Relaxed structures from a DFT study of the C vacancy at the C core of the basal 90° Shockley partial in SiC (P63mc)

They can include metastable forms and reference structures, such as a clean host or a free molecule. Learned potentials proposed many of the starting structures, and made any amorphous part.

The defect in the dipole's cell (C447Si448, charge +2), relaxed in r2SCAN:
895
Lattice="19.5527 -20.1928 -1.5565 17.7566 20.1928 1.5522 0 0 12.3107" pbc="T T T"
C 17.576 -17.966 -0.021
Si 19.368 -17.34 -0.019
C 19.452 -15.448 -0.017
Si 15.939 -14.796 -0.015
Si 21.24 -14.82 -0.017
C 15.97 -12.908 -0.013
C 21.282 -12.919 -0.015
Si 14.207 -12.279 -0.012
Si 19.512 -12.287 -0.014
Si 24.85 -12.307 -0.018
C 14.207 -10.407 -0.01
C 19.522 -10.396 -0.011
C 24.866 -10.397 -0.012
Si 12.433 -9.798 -0.012
Si 17.745 -9.768 -0.009
Si 23.084 -9.755 -0.011
Si 28.433 -9.764 -0.013
C 12.418 -7.926 -0.016
C 17.724 -7.875 -0.006
C 23.078 -7.844 -0.007
C 28.444 -7.834 -0.007
Si 8.885 -7.346 -0.026
Si 14.179 -7.292 -0.006
Si 19.492 -7.242 -0.006
Si 24.859 -7.201 -0.007
Si 30.237 -7.211 -0.016
C 8.897 -5.481 -0.049
C 14.137 -5.415 0
C 19.439 -5.351 -0.003
C 24.831 -5.286 -0.002
C 30.264 -5.291 -0.021
Si 10.662 -4.897 -0.016
Si 5.424 -4.787 -0.025
Si 15.879 -4.752 0.001
Si 21.203 -4.707 -0.005
Si 32.086 -4.694 -0.014
Si 26.621 -4.625 0.03
C 10.679 -3.07 -0.008
C 5.525 -2.896 -0.017
C 15.767 -2.859 0.011
C 21.086 -2.811 -0.007
C 32.166 -2.786 -0.021
Si 13.979 -2.26 0.016
Si 3.803 -2.226 -0.008
Si 19.263 -2.199 0.001
Si 24.647 -2.123 0.013
Si 30.378 -2.117 -0.031
C 4.027 -0.333 0.018
C 19.047 -0.313 0.005
C 36.01 -0.304 -0.013
Si 5.868 0.273 0.024
Si 17.226 0.309 0.021
C 26.567 -2.686 0.087
C 13.689 -0.378 0.052
Si 11.831 0.199 0.108
Si 27.181 0.544 0.353
C 8.149 -2.91 1.414
Si 25.065 0.538 1.42
C 20.229 -17.977 1.522
Si 22.035 -17.355 1.523
C 22.116 -15.462 1.523
C 16.804 -15.434 1.523
Si 18.583 -14.807 1.522
Si 23.914 -14.843 1.521
C 13.324 -12.886 1.528
C 18.622 -12.913 1.524
C 23.952 -12.934 1.523
Si 16.857 -12.283 1.526
Si 22.176 -12.292 1.524
C 11.549 -10.413 1.529
C 16.861 -10.401 1.528
C 22.191 -10.392 1.528
C 27.539 -10.409 1.526
Si 9.774 -9.81 1.526
Si 15.088 -9.782 1.53
Si 20.409 -9.762 1.529
Si 25.76 -9.754 1.527
C 9.769 -7.941 1.516
C 15.067 -7.9 1.531
C 20.393 -7.862 1.532
C 25.764 -7.832 1.531
Si 11.54 -7.344 1.528
Si 16.829 -7.26 1.533
Si 22.169 -7.226 1.532
Si 27.551 -7.192 1.536
C 11.522 -5.484 1.532
C 6.286 -5.42 1.513
C 16.776 -5.374 1.537
C 22.12 -5.33 1.534
C 27.559 -5.269 1.546
Si 8.056 -4.854 1.473
Si 13.252 -4.798 1.537
Si 18.529 -4.727 1.536
Si 23.893 -4.679 1.535
Si 29.386 -4.662 1.532
C 2.907 -2.858 1.527
C 18.41 -2.833 1.54
C 23.778 -2.781 1.536
C 29.454 -2.761 1.531
Si 6.428 -2.255 1.5
Si 11.381 -2.337 1.538
Si 16.605 -2.219 1.548
Si 21.938 -2.177 1.536
Si 33.12 -2.178 1.523
C 6.791 -0.394 1.534
C 1.353 -0.312 1.537
C 21.692 -0.292 1.533
C 33.355 -0.283 1.5
Si 3.16 0.313 1.537
Si 19.886 0.33 1.544
Si 35.164 0.338 1.519
Si 29.929 0.4 1.515
C 8.854 2.049 1.536
C 3.348 2.202 1.536
C 19.72 2.221 1.546
Si 5.167 2.812 1.53
Si 21.462 2.869 1.543
Si 31.859 2.896 1.539
C 10.655 4.619 1.547
C 5.242 4.706 1.533
C 16.056 4.705 1.548
C 21.391 4.752 1.547
C 31.919 4.778 1.54
Si 7.048 5.311 1.521
Si 12.446 5.292 1.549
Si 17.828 5.353 1.546
Si 28.424 5.459 1.547
C 7.075 7.23 1.533
C 12.433 7.209 1.547
C 17.793 7.249 1.546
C 23.117 7.286 1.548
C 28.424 7.321 1.543
Si 10.65 7.848 1.543
Si 16.007 7.865 1.546
Si 21.339 7.892 1.546
Si 26.649 7.917 1.549
C 10.657 9.767 1.545
C 16.007 9.762 1.545
C 21.332 9.772 1.544
C 26.644 9.779 1.541
Si 14.229 10.398 1.545
Si 19.56 10.4 1.543
Si 24.869 10.389 1.541
C 14.255 12.307 1.546
C 19.58 12.294 1.542
C 24.871 12.261 1.536
Si 16.045 12.929 1.545
Si 21.355 12.909 1.538
C 16.103 14.825 1.545
C 21.406 14.795 1.538
Si 17.899 15.452 1.543
C 18.014 17.35 1.545
Si 16.261 17.994 1.544
C 13.16 -2.905 1.553
Si 27.659 -2.104 1.6
C 10.903 -0.488 1.622
C 16.363 -0.335 1.562
Si 14.526 0.275 1.586
C 14.361 2.166 1.56
C 30.082 2.288 1.554
C 24.911 2.384 1.553
Si 10.69 2.697 1.554
Si 16.138 2.815 1.552
Si 26.66 2.997 1.598
C 26.662 4.847 1.572
Si 23.141 5.408 1.552
C 28.154 -0.243 1.715
Si 8.805 0.141 1.864
C 8.898 -5.471 3.036
C 5.544 -2.89 3.041
Si 8.935 -2.598 3.019
Si 24.682 -2.125 3.046
C 30.801 -0.252 3.014
C 24.407 -0.239 3.005
Si 7.897 2.778 3.039
C 17.572 -17.965 3.058
Si 19.365 -17.338 3.059
C 19.449 -15.447 3.061
Si 15.949 -14.783 3.063
Si 21.238 -14.818 3.06
C 15.976 -12.9 3.066
C 21.281 -12.918 3.063
Si 14.209 -12.281 3.068
Si 19.51 -12.287 3.064
Si 24.851 -12.304 3.062
C 14.209 -10.41 3.069
C 19.521 -10.396 3.068
C 24.866 -10.395 3.066
Si 12.436 -9.804 3.068
Si 17.743 -9.769 3.068
Si 23.084 -9.754 3.067
Si 28.433 -9.761 3.068
C 12.424 -7.936 3.066
C 17.722 -7.876 3.071
C 23.077 -7.843 3.07
C 28.444 -7.832 3.075
Si 8.889 -7.348 3.051
Si 14.18 -7.293 3.069
Si 19.491 -7.243 3.071
Si 24.86 -7.201 3.07
Si 30.237 -7.21 3.076
C 14.14 -5.415 3.072
C 19.437 -5.352 3.075
C 24.833 -5.289 3.071
C 30.265 -5.291 3.083
Si 10.668 -4.899 3.074
Si 5.43 -4.785 3.052
Si 15.88 -4.751 3.077
Si 21.201 -4.709 3.073
Si 32.091 -4.701 3.072
Si 26.623 -4.627 3.075
C 10.661 -3.014 3.103
C 15.767 -2.857 3.084
C 21.081 -2.815 3.074
C 32.183 -2.802 3.074
C 26.573 -2.689 3.075
Si 13.976 -2.258 3.093
Si 3.812 -2.228 3.056
Si 19.261 -2.2 3.078
Si 30.41 -2.122 3.068
C 13.642 -0.381 3.134
C 4.035 -0.333 3.061
C 19.039 -0.315 3.076
C 36.005 -0.301 3.066
Si 0.51 0.325 3.078
Si 5.853 0.277 3.057
Si 17.231 0.309 3.087
Si 22.544 0.363 3.053
Si 32.562 0.365 3.05
C 11.631 2.089 3.105
C 6.061 2.164 3.064
C 17.06 2.201 3.087
C 22.351 2.249 3.084
C 32.706 2.255 3.073
C 27.524 2.374 3.145
Si 13.432 2.766 3.099
Si 18.816 2.843 3.083
Si 24.065 2.934 3.103
Si 34.485 2.872 3.07
Si 29.276 3 3.088
C 7.94 4.671 3.058
C 13.361 4.666 3.089
C 18.734 4.73 3.084
C 24.027 4.803 3.101
C 29.297 4.848 3.081
Si 9.75 5.28 3.08
Si 15.145 5.327 3.087
Si 20.494 5.376 3.084
Si 25.778 5.448 3.106
Si 31.069 5.435 3.079
C 9.756 7.206 3.083
C 15.115 7.232 3.085
C 20.461 7.265 3.084
C 25.768 7.313 3.091
Si 7.976 7.864 3.077
Si 13.327 7.853 3.085
Si 18.679 7.88 3.083
Si 23.992 7.908 3.086
Si 29.31 7.917 3.083
C 13.331 9.762 3.084
C 18.674 9.768 3.082
C 23.986 9.776 3.08
Si 11.553 10.415 3.084
Si 16.899 10.399 3.083
Si 22.215 10.4 3.081
C 11.571 12.34 3.086
C 16.925 12.299 3.083
C 22.23 12.287 3.078
Si 13.37 12.948 3.083
Si 18.706 12.923 3.081
Si 24.003 12.885 3.072
C 18.765 14.814 3.08
C 13.416 14.85 3.083
Si 20.55 15.439 3.076
Si 15.228 15.466 3.083
C 15.333 17.366 3.082
Si 18.922 17.984 3.083
Si 11.732 0.186 3.193
Si 27.862 0.568 3.428
Si 8.442 0.23 4.375
C 8.079 -3.007 4.549
Si 29.982 0.54 4.485
C 8.798 2.11 4.547
C 20.228 -17.977 4.594
Si 22.033 -17.354 4.596
C 22.115 -15.461 4.597
C 16.802 -15.436 4.601
Si 18.582 -14.808 4.601
Si 23.912 -14.841 4.596
C 13.322 -12.893 4.607
C 18.622 -12.913 4.603
C 23.95 -12.933 4.599
Si 16.857 -12.283 4.606
Si 22.176 -12.291 4.602
C 11.551 -10.414 4.607
C 16.861 -10.4 4.608
C 22.191 -10.392 4.605
C 27.539 -10.407 4.605
Si 9.775 -9.813 4.602
Si 15.088 -9.781 4.608
Si 20.41 -9.76 4.606
Si 25.76 -9.752 4.606
C 9.771 -7.947 4.59
C 15.067 -7.897 4.61
C 20.395 -7.86 4.609
C 25.762 -7.829 4.61
Si 11.543 -7.347 4.604
Si 16.829 -7.26 4.611
Si 22.171 -7.223 4.609
Si 27.546 -7.183 4.614
C 11.531 -5.485 4.608
C 6.268 -5.447 4.59
C 16.776 -5.374 4.615
C 22.127 -5.324 4.611
C 27.537 -5.245 4.625
Si 8.033 -4.895 4.585
Si 13.27 -4.813 4.619
Si 18.53 -4.728 4.614
Si 23.905 -4.672 4.609
Si 29.341 -4.613 4.608
C 2.913 -2.853 4.598
C 13.208 -2.932 4.635
C 18.411 -2.835 4.617
C 23.811 -2.765 4.601
C 29.338 -2.634 4.604
Si 6.396 -2.275 4.589
Si 16.611 -2.221 4.622
Si 21.95 -2.175 4.606
Si 33.131 -2.179 4.604
C 6.667 -0.386 4.609
C 1.381 -0.313 4.616
C 16.387 -0.336 4.622
C 21.695 -0.293 4.586
C 33.358 -0.284 4.6
Si 3.209 0.307 4.628
Si 14.569 0.281 4.638
Si 19.885 0.329 4.606
Si 35.163 0.338 4.606
Si 25.112 0.394 4.597
C 3.366 2.196 4.62
C 14.384 2.172 4.629
C 19.715 2.22 4.621
C 24.954 2.287 4.632
C 30.134 2.385 4.619
Si 10.685 2.696 4.623
Si 5.19 2.797 4.622
Si 16.151 2.821 4.626
Si 21.456 2.869 4.62
Si 31.891 2.937 4.614
C 10.652 4.622 4.624
C 5.249 4.698 4.617
C 16.064 4.71 4.624
C 21.389 4.753 4.623
C 26.659 4.834 4.647
C 31.937 4.805 4.616
Si 7.052 5.316 4.61
Si 12.449 5.295 4.626
Si 17.833 5.356 4.623
Si 23.135 5.42 4.628
Si 28.423 5.448 4.63
C 7.076 7.233 4.616
C 12.433 7.213 4.624
C 17.796 7.251 4.622
C 23.113 7.294 4.625
C 28.424 7.315 4.624
Si 10.651 7.854 4.621
Si 16.01 7.868 4.622
Si 21.337 7.895 4.622
Si 26.65 7.915 4.627
C 10.658 9.771 4.622
C 16.008 9.764 4.621
C 21.331 9.774 4.619
C 26.644 9.777 4.618
Si 14.23 10.401 4.622
Si 19.559 10.402 4.62
Si 24.869 10.388 4.618
C 14.255 12.31 4.622
C 19.582 12.295 4.619
C 24.873 12.264 4.612
Si 16.045 12.93 4.621
Si 21.357 12.911 4.617
C 16.103 14.826 4.62
C 21.411 14.799 4.613
Si 17.9 15.454 4.619
C 18.014 17.353 4.62
Si 16.26 17.995 4.621
Si 11.457 -2.386 4.675
Si 27.385 -2.075 4.668
Si 26.663 2.978 4.672
C 26.892 -0.235 4.781
C 11.031 -0.562 4.872
C 9.523 -0.567 5.588
Si 9.002 -2.388 6.031
C 17.575 -17.966 6.133
Si 19.367 -17.34 6.134
C 19.451 -15.449 6.138
Si 15.939 -14.796 6.14
Si 21.239 -14.82 6.137
C 15.97 -12.908 6.143
C 21.282 -12.919 6.14
Si 14.207 -12.28 6.144
Si 19.511 -12.287 6.142
Si 24.851 -12.305 6.138
C 14.208 -10.408 6.146
C 19.521 -10.396 6.145
C 24.866 -10.396 6.143
Si 12.434 -9.801 6.147
Si 17.745 -9.768 6.146
Si 23.084 -9.754 6.144
Si 28.434 -9.762 6.144
C 12.421 -7.93 6.148
C 17.724 -7.875 6.149
C 23.077 -7.843 6.148
C 28.444 -7.832 6.149
Si 8.889 -7.363 6.13
Si 19.493 -7.242 6.149
Si 24.859 -7.2 6.149
Si 30.237 -7.21 6.14
C 8.902 -5.51 6.11
C 30.264 -5.29 6.134
Si 5.416 -4.804 6.129
Si 21.203 -4.708 6.15
Si 32.086 -4.694 6.141
C 5.51 -2.915 6.113
C 21.087 -2.811 6.147
C 32.166 -2.786 6.134
Si 3.803 -2.23 6.144
Si 30.378 -2.117 6.125
C 24.247 -0.26 6.108
C 36.015 -0.304 6.137
C 30.643 -0.222 6.078
Si 0.509 0.325 6.146
Si 22.486 0.357 6.136
Si 32.503 0.372 6.121
Si 7.948 2.739 6.127
C 7.954 4.654 6.143
Si 14.181 -7.294 6.152
C 14.143 -5.416 6.159
C 19.44 -5.352 6.151
C 24.831 -5.286 6.154
Si 10.661 -4.906 6.155
Si 15.886 -4.754 6.158
Si 26.62 -4.625 6.185
C 10.67 -3.075 6.173
C 15.787 -2.863 6.166
C 26.566 -2.685 6.242
Si 14.009 -2.26 6.176
Si 19.266 -2.199 6.153
Si 24.646 -2.123 6.169
C 13.791 -0.373 6.194
C 4.079 -0.339 6.186
C 19.05 -0.314 6.154
Si 12.005 0.224 6.242
Si 5.952 0.252 6.221
Si 17.233 0.309 6.167
C 6.099 2.146 6.17
C 11.687 2.115 6.158
C 17.06 2.201 6.167
C 22.342 2.248 6.156
C 32.696 2.255 6.15
C 27.511 2.355 6.223
Si 13.463 2.793 6.164
Si 18.817 2.842 6.163
Si 24.06 2.938 6.154
Si 34.481 2.869 6.151
Si 29.267 2.952 6.174
C 13.378 4.685 6.164
C 18.735 4.729 6.163
C 24.024 4.804 6.16
C 29.291 4.819 6.167
Si 9.757 5.288 6.159
Si 15.156 5.337 6.163
Si 20.494 5.376 6.162
Si 25.778 5.446 6.18
Si 31.063 5.424 6.158
C 9.757 7.212 6.16
C 15.122 7.238 6.162
C 20.461 7.265 6.161
C 25.768 7.311 6.168
Si 7.976 7.868 6.156
Si 13.333 7.859 6.161
Si 18.68 7.88 6.161
Si 23.991 7.907 6.164
Si 29.31 7.917 6.161
C 13.334 9.764 6.16
C 18.674 9.768 6.159
C 23.985 9.775 6.157
Si 11.556 10.412 6.162
Si 16.899 10.399 6.16
Si 22.212 10.395 6.158
C 11.577 12.331 6.164
C 16.924 12.3 6.159
C 22.223 12.279 6.155
Si 13.373 12.945 6.163
Si 18.706 12.923 6.158
Si 23.994 12.87 6.152
C 13.422 14.847 6.164
C 18.766 14.815 6.156
Si 20.552 15.44 6.152
Si 15.231 15.465 6.161
C 15.34 17.364 6.161
Si 18.927 17.985 6.157
Si 27.18 0.544 6.51
Si 9.432 0.216 7.379
C 8.08 -3.032 7.54
Si 8.036 -4.88 7.628
Si 25.064 0.537 7.575
C 8.972 2.102 7.594
C 20.226 -17.979 7.674
Si 22.032 -17.356 7.673
C 22.115 -15.462 7.675
C 16.804 -15.434 7.678
Si 18.583 -14.808 7.677
Si 23.914 -14.843 7.672
C 13.325 -12.887 7.683
C 18.623 -12.913 7.68
C 23.951 -12.935 7.677
Si 16.857 -12.284 7.681
Si 22.176 -12.292 7.679
C 11.55 -10.416 7.686
C 16.862 -10.402 7.684
C 22.191 -10.393 7.683
C 27.54 -10.41 7.683
Si 9.775 -9.811 7.684
Si 15.089 -9.783 7.685
Si 20.409 -9.762 7.684
Si 25.761 -9.755 7.683
C 9.77 -7.946 7.675
C 15.07 -7.901 7.687
C 20.393 -7.862 7.688
C 25.764 -7.832 7.687
Si 11.539 -7.338 7.69
Si 16.831 -7.262 7.689
Si 22.169 -7.226 7.687
Si 27.551 -7.192 7.692
C 6.263 -5.451 7.667
C 11.522 -5.478 7.697
C 16.781 -5.376 7.694
C 22.12 -5.33 7.69
C 27.559 -5.269 7.702
Si 13.255 -4.798 7.696
Si 18.534 -4.729 7.692
Si 23.893 -4.679 7.691
Si 29.387 -4.662 7.687
C 2.901 -2.865 7.677
C 13.183 -2.907 7.709
C 18.42 -2.835 7.695
C 23.777 -2.781 7.692
C 29.455 -2.761 7.686
Si 6.379 -2.354 7.665
Si 11.417 -2.321 7.703
Si 16.623 -2.22 7.704
Si 21.937 -2.177 7.691
Si 33.121 -2.179 7.677
C 1.353 -0.315 7.684
C 16.398 -0.335 7.719
C 21.69 -0.293 7.689
C 33.356 -0.284 7.653
Si 3.16 0.308 7.689
Si 14.586 0.283 7.744
Si 19.883 0.329 7.7
Si 35.164 0.337 7.67
Si 29.929 0.4 7.671
C 3.351 2.198 7.689
C 14.379 2.175 7.716
C 19.717 2.22 7.702
C 30.082 2.288 7.709
C 24.91 2.384 7.708
Si 5.177 2.803 7.686
Si 10.756 2.763 7.688
Si 16.15 2.822 7.709
Si 21.46 2.869 7.699
Si 31.859 2.895 7.694
C 5.245 4.701 7.688
C 10.687 4.661 7.698
C 16.064 4.711 7.704
C 21.391 4.752 7.703
C 26.662 4.847 7.728
C 31.919 4.778 7.696
Si 7.051 5.314 7.678
Si 12.468 5.317 7.703
Si 17.833 5.356 7.702
Si 23.141 5.407 7.707
Si 28.424 5.459 7.702
C 7.075 7.232 7.691
C 12.442 7.225 7.701
C 17.796 7.251 7.7
C 23.117 7.286 7.703
C 28.424 7.321 7.699
Si 10.654 7.854 7.7
Si 16.011 7.869 7.701
Si 21.339 7.891 7.7
Si 26.65 7.916 7.705
C 10.658 9.771 7.701
C 16.008 9.765 7.7
C 21.33 9.77 7.697
C 26.644 9.777 7.697
Si 14.23 10.4 7.701
Si 19.558 10.399 7.698
Si 24.868 10.385 7.696
C 14.255 12.308 7.702
C 19.577 12.291 7.697
C 24.87 12.255 7.69
Si 16.045 12.929 7.699
Si 21.351 12.904 7.694
C 16.104 14.825 7.699
C 21.4 14.789 7.69
Si 17.9 15.452 7.696
C 18.016 17.35 7.695
Si 16.264 17.993 7.697
Si 27.659 -2.104 7.756
C 11.173 -0.43 7.763
Si 26.66 2.997 7.754
C 6.742 -0.515 7.851
C 28.154 -0.243 7.871
C 8.238 -0.518 8.565
Si 8.817 -2.34 9.082
Si 7.935 2.724 9.147
C 17.572 -17.966 9.213
Si 19.365 -17.34 9.213
C 19.45 -15.448 9.216
Si 15.949 -14.784 9.219
Si 21.238 -14.819 9.214
C 15.976 -12.901 9.221
C 21.281 -12.919 9.217
Si 14.209 -12.281 9.223
Si 19.51 -12.287 9.22
Si 24.854 -12.312 9.216
C 14.209 -10.41 9.225
C 19.521 -10.396 9.223
C 24.868 -10.4 9.221
Si 12.435 -9.802 9.224
Si 17.744 -9.769 9.224
Si 23.085 -9.757 9.222
Si 28.434 -9.764 9.224
C 12.424 -7.935 9.222
C 17.723 -7.877 9.228
C 23.078 -7.845 9.225
C 28.444 -7.833 9.231
Si 8.886 -7.343 9.207
Si 14.182 -7.294 9.224
Si 19.492 -7.243 9.228
Si 24.86 -7.202 9.226
Si 30.238 -7.211 9.232
C 8.885 -5.481 9.187
C 14.145 -5.418 9.226
C 19.438 -5.353 9.232
C 24.833 -5.289 9.226
C 30.266 -5.291 9.238
Si 5.414 -4.812 9.215
Si 10.626 -4.842 9.211
Si 15.885 -4.753 9.232
Si 21.202 -4.709 9.23
Si 32.092 -4.701 9.227
Si 26.623 -4.627 9.23
C 10.583 -2.952 9.219
C 5.505 -2.933 9.214
C 15.784 -2.859 9.239
C 21.082 -2.815 9.231
C 32.184 -2.802 9.229
C 26.573 -2.69 9.23
Si 14.001 -2.255 9.246
Si 3.79 -2.242 9.218
Si 19.264 -2.201 9.237
Si 24.681 -2.125 9.201
Si 30.411 -2.122 9.223
C 3.97 -0.345 9.234
C 19.041 -0.316 9.239
C 30.802 -0.252 9.169
C 36.001 -0.303 9.217
C 24.406 -0.239 9.16
Si 5.759 0.245 9.249
Si 0.502 0.323 9.227
Si 22.543 0.363 9.209
Si 32.563 0.365 9.205
C 6.063 2.135 9.207
C 17.06 2.202 9.249
C 22.35 2.248 9.239
C 32.706 2.254 9.228
Si 18.816 2.843 9.242
Si 34.485 2.871 9.225
Si 29.276 2.999 9.244
C 7.951 4.639 9.196
C 13.373 4.678 9.245
C 18.735 4.73 9.241
C 29.297 4.848 9.237
Si 9.756 5.278 9.232
Si 15.152 5.334 9.244
Si 20.494 5.376 9.241
Si 31.069 5.435 9.235
C 9.756 7.205 9.237
C 15.12 7.237 9.241
C 20.461 7.265 9.24
C 25.768 7.313 9.247
Si 7.977 7.861 9.234
Si 13.331 7.858 9.243
Si 18.68 7.879 9.239
Si 23.992 7.907 9.242
Si 29.31 7.915 9.239
C 13.332 9.764 9.242
C 18.673 9.767 9.238
C 23.984 9.774 9.236
Si 11.554 10.415 9.241
Si 16.899 10.398 9.239
Si 22.211 10.394 9.236
C 11.571 12.341 9.242
C 16.923 12.298 9.238
C 22.221 12.275 9.233
Si 13.37 12.948 9.24
Si 18.704 12.92 9.236
Si 23.992 12.871 9.228
C 18.762 14.811 9.234
C 13.417 14.85 9.238
Si 20.546 15.432 9.231
Si 15.229 15.465 9.237
C 15.334 17.366 9.235
Si 18.92 17.982 9.234
C 13.721 -0.373 9.294
Si 11.874 0.215 9.325
Si 17.234 0.31 9.256
C 11.661 2.114 9.257
C 27.524 2.374 9.3
Si 13.449 2.783 9.257
Si 24.064 2.934 9.258
C 24.027 4.803 9.256
Si 25.778 5.448 9.262
Si 27.862 0.568 9.584
Si 8.318 0.219 10.352
Si 29.982 0.539 10.64
Si 23.913 -14.842 10.748
C 9.768 -7.939 10.749
Si 11.536 -7.331 10.75
C 11.519 -5.467 10.744
Si 8.025 -4.862 10.717
C 8.059 -3.002 10.671
Si 6.382 -2.286 10.746
C 21.696 -0.293 10.744
C 8.783 2.062 10.694
C 20.227 -17.977 10.751
Si 22.031 -17.353 10.75
C 22.115 -15.461 10.751
C 16.802 -15.436 10.757
Si 18.583 -14.809 10.757
C 13.321 -12.892 10.762
C 18.622 -12.914 10.759
C 23.951 -12.935 10.753
Si 16.857 -12.283 10.761
Si 22.176 -12.293 10.756
C 11.549 -10.413 10.762
C 16.861 -10.401 10.763
C 22.191 -10.393 10.76
C 27.539 -10.413 10.759
Si 9.774 -9.807 10.759
Si 15.088 -9.78 10.763
Si 20.41 -9.761 10.762
Si 25.761 -9.756 10.76
C 15.067 -7.897 10.765
C 20.395 -7.86 10.765
C 25.762 -7.831 10.765
Si 16.829 -7.26 10.767
Si 22.172 -7.224 10.765
Si 27.546 -7.184 10.769
C 6.264 -5.451 10.751
C 16.776 -5.374 10.772
C 22.128 -5.325 10.767
C 27.537 -5.246 10.78
Si 13.266 -4.816 10.764
Si 18.529 -4.728 10.771
Si 23.905 -4.672 10.765
Si 29.342 -4.613 10.764
C 2.904 -2.861 10.763
C 13.211 -2.94 10.771
C 18.41 -2.834 10.776
C 23.812 -2.765 10.757
C 29.338 -2.634 10.759
Si 11.46 -2.404 10.772
Si 16.609 -2.22 10.784
Si 21.95 -2.175 10.763
Si 33.132 -2.179 10.759
Si 27.385 -2.075 10.823
C 6.592 -0.396 10.786
C 1.35 -0.315 10.773
C 16.381 -0.335 10.798
C 33.358 -0.285 10.756
Si 3.159 0.306 10.784
Si 14.559 0.28 10.821
Si 19.885 0.33 10.767
Si 35.162 0.337 10.762
Si 25.112 0.394 10.751
C 3.354 2.195 10.768
C 14.376 2.172 10.798
C 19.715 2.22 10.779
C 24.954 2.287 10.787
C 30.135 2.386 10.775
Si 10.667 2.674 10.769
Si 5.182 2.798 10.759
Si 16.146 2.819 10.789
Si 21.456 2.869 10.776
Si 31.892 2.936 10.77
Si 26.663 2.978 10.827
C 10.646 4.607 10.776
C 5.247 4.695 10.764
C 16.061 4.708 10.783
C 21.389 4.753 10.779
C 26.659 4.834 10.803
C 31.937 4.805 10.772
Si 7.059 5.286 10.757
Si 12.443 5.288 10.78
Si 17.832 5.355 10.781
Si 23.135 5.42 10.784
Si 28.423 5.448 10.785
C 7.079 7.215 10.769
C 12.431 7.208 10.778
C 17.795 7.25 10.779
C 23.113 7.293 10.781
C 28.424 7.314 10.779
Si 10.649 7.848 10.778
Si 16.009 7.867 10.78
Si 21.336 7.893 10.779
Si 26.65 7.916 10.783
C 10.657 9.768 10.779
C 16.007 9.763 10.779
C 21.329 9.771 10.776
C 26.644 9.777 10.776
Si 14.23 10.4 10.779
Si 19.557 10.399 10.777
Si 24.869 10.388 10.774
C 14.255 12.309 10.779
C 19.576 12.29 10.775
C 24.87 12.26 10.768
Si 16.044 12.929 10.777
Si 21.349 12.902 10.772
C 16.102 14.825 10.776
C 21.396 14.785 10.77
Si 17.899 15.452 10.774
C 18.013 17.351 10.775
Si 16.259 17.993 10.775
C 11.055 -0.57 10.897
C 26.892 -0.235 10.936
C 9.594 -0.723 11.232
Si 9.034 -2.347 12.099
C 30.643 -0.222 12.234
C 24.25 -0.26 12.263
Si 0.5 0.325 12.308
Si 22.489 0.357 12.292
Si 32.504 0.372 12.277
C 11.63 2.091 12.326
C 6.057 2.154 12.309
C 17.058 2.2 12.327
C 22.343 2.248 12.311
C 32.696 2.255 12.306
Si 7.908 2.683 12.28
Si 13.43 2.773 12.326
Si 18.816 2.841 12.32
Si 24.061 2.938 12.31
Si 34.482 2.868 12.307
Si 29.268 2.952 12.329
C 7.95 4.616 12.303
C 13.361 4.668 12.321
C 18.734 4.728 12.319
C 24.025 4.804 12.316
C 29.291 4.82 12.322
Si 9.748 5.264 12.313
Si 15.145 5.328 12.319
Si 20.494 5.375 12.319
Si 25.778 5.446 12.335
Si 31.062 5.425 12.313
C 9.754 7.197 12.316
C 15.116 7.231 12.318
C 20.461 7.265 12.318
C 25.768 7.311 12.324
Si 7.977 7.86 12.309
Si 13.327 7.85 12.318
Si 18.679 7.879 12.318
Si 23.992 7.907 12.32
Si 29.309 7.918 12.316
C 13.332 9.758 12.317
C 18.673 9.767 12.317
C 23.985 9.775 12.314
Si 11.555 10.409 12.317
Si 16.899 10.398 12.317
Si 22.212 10.395 12.314
C 11.577 12.329 12.319
C 16.923 12.298 12.316
C 22.222 12.277 12.311
Si 13.372 12.945 12.319
Si 18.704 12.921 12.314
Si 23.993 12.873 12.307
C 13.422 14.847 12.32
C 18.762 14.813 12.314
Si 20.548 15.435 12.311
Si 15.231 15.464 12.317
C 15.34 17.364 12.317
Si 18.92 17.982 12.317
C 27.512 2.355 12.378
